Relaxed point defects in La3Au8Ga3 (C2/m)

Each is one defect in a periodic cell, named by the atoms that it adds and removes. Nearby atoms may have rearranged, and its site needn't be the most stable one. Unless it was free, the lattice is the bulk crystal's, which may come from another functional.

One Au vacancy (Au31Ga12La12), relaxed in r2SCAN:
55
Lattice="0 9.2873 0 -4.913 -4.6437 7.7033 11.6429 0 7.7009" pbc="T T T"
Ga 1.193 2.333 2.496
Ga 1.193 6.955 2.496
Au -1.467 2.355 2.556
Au -1.467 6.932 2.556
Au 0.232 0 3.277
Au 0.236 4.644 3.29
Ga -2.451 4.644 3.851
Ga -2.406 0 4.078
Au 3.118 2.319 4.466
Au 3.118 6.968 4.466
Au 4.85 0 5.123
Ga 2.169 0 5.21
Ga 2.131 4.644 5.199
Au 4.816 4.644 5.188
La -0.216 -2.244 5.576
La 8.096 0 5.605
La -0.216 2.244 5.576
La 8.129 4.644 5.621
Au 6.187 2.324 6.427
Au 6.187 6.963 6.427
Au -2 4.644 6.451
Au 0.988 4.644 7.448
Au 1.14 0 7.522
Au 9.412 2.28 7.474
Au 9.412 7.007 7.474
La -4.722 0 7.556
La -4.879 4.644 7.648
La 3.329 2.371 7.759
La 3.329 6.916 7.759
Au -2.537 -2.254 7.907
Au 5.602 0 7.92
Au -2.537 2.254 7.907
Au 5.669 4.644 7.95
Au 0.4 -2.311 8.929
Au 0.4 2.311 8.929
Au 8.894 4.644 8.899
Au 8.889 0 9.099
La 6.931 2.321 9.795
La 6.931 6.966 9.795
La -1.384 0 9.91
La -1.397 4.644 9.867
Ga 4.543 0 10.217
Au 1.899 4.644 10.187
Ga 4.568 4.644 10.244
Au 1.89 0 10.305
Au 3.612 -2.331 11.026
Au 3.612 2.331 11.026
Ga 0.92 -2.325 11.519
Ga 0.92 2.325 11.519
Au 6.473 0 12.073
Au 6.563 4.644 12.078
Ga 5.57 -2.353 12.871
Au 8.25 -2.229 12.9
Au 8.25 2.229 12.9
Ga 5.57 2.353 12.871

One La vacancy (Au32Ga12La11), relaxed in r2SCAN:
55
Lattice="0 9.2873 0 -4.913 -4.6437 7.7033 11.6429 0 7.7009" pbc="T T T"
La 0 4.644 0
Au -1.469 2.318 2.548
Ga 1.177 2.327 2.522
Au -1.469 6.969 2.548
Ga 1.177 6.96 2.522
Au 0.225 0 3.319
Au 0.212 4.644 3.295
Ga 5.821 2.322 3.85
Ga -2.444 4.644 3.9
Ga 5.821 6.965 3.85
Au 3.132 2.323 4.421
Au 3.132 6.964 4.421
Au 4.865 0 5.09
Ga 2.186 0 5.171
Ga 2.171 4.644 5.174
Au 4.831 4.644 5.19
La -0.21 -2.403 5.607
La 8.165 0 5.647
La -0.21 2.403 5.607
La 8.106 4.644 5.589
Au -2.019 0 6.365
Au 6.219 2.324 6.445
Au 6.219 6.964 6.445
Au -2.333 4.644 6.543
Au 1.043 0 7.425
Au 9.35 2.384 7.453
Au 1.128 4.644 7.507
Au 9.35 6.903 7.453
La 3.365 -2.322 7.702
La 3.365 2.322 7.702
Au 5.602 0 7.897
Au -2.62 -2.26 7.952
Au -2.62 2.26 7.952
Au 5.687 4.644 7.979
Au 9.063 0 8.861
Au 0.511 -2.32 8.96
Au 0.511 2.32 8.96
Au 8.749 4.644 9.039
La -1.376 0 9.815
La 6.939 2.241 9.797
La -1.435 4.644 9.757
La 6.939 7.046 9.797
Au 1.899 0 10.214
Ga 4.559 0 10.231
Ga 4.543 4.644 10.233
Au 1.865 4.644 10.314
Au 3.598 -2.321 10.983
Au 3.598 2.321 10.983
Ga 9.174 0 11.504
Au 6.518 0 12.11
Au 6.505 4.644 12.085
Ga 5.553 -2.317 12.882
Au 8.199 -2.325 12.856
Ga 5.553 2.317 12.882
Au 8.199 2.325 12.856
